Relaxed structures from a DFT study of the gas-phase ligand exchange Rh(CH2CHCH2)3 + Si2H6 → RhH(CH2CHCH2)2 + CH2CHCH2SiH2SiH3

They can include metastable forms and fragments. Learned potentials proposed many of the starting structures.

The products' complex (9 C, 21 H, 1 Rh and 2 Si atoms, singlet), relaxed in ωB97X-D3(BJ):
33
pbc="F F F"
Rh 0.387 0.505 0.534
C 1.319 0.649 2.637
H 1.91 -0.26 2.749
H 1.809 1.568 2.972
C -0.086 0.603 2.643
H -0.631 1.519 2.891
C -0.814 -0.461 2.04
H -1.902 -0.369 1.991
H -0.447 -1.487 2.145
C -0.255 -2.436 -0.638
H -0.397 -2.882 0.358
H 0.068 -3.259 -1.301
C 0.846 -1.405 -0.616
H 1.113 -1.006 -1.599
C 1.766 -1.263 0.406
H 2.746 -0.817 0.224
H 1.675 -1.883 1.302
C -0.406 2.492 0.301
H -0.793 3.019 1.179
H -1.079 2.496 -0.559
C 1.005 2.501 0.084
H 1.668 2.91 0.853
C 1.546 1.691 -0.927
H 1.008 1.549 -1.868
H 2.631 1.559 -0.971
Si -1.925 -1.822 -1.272
H -2.644 -3.004 -1.84
H -2.774 -1.3 -0.173
H -0.675 0.296 -0.604
Si -1.704 -0.2 -2.937
H -2.227 1.122 -2.5
H -2.455 -0.594 -4.164
H -0.28 -0.029 -3.339
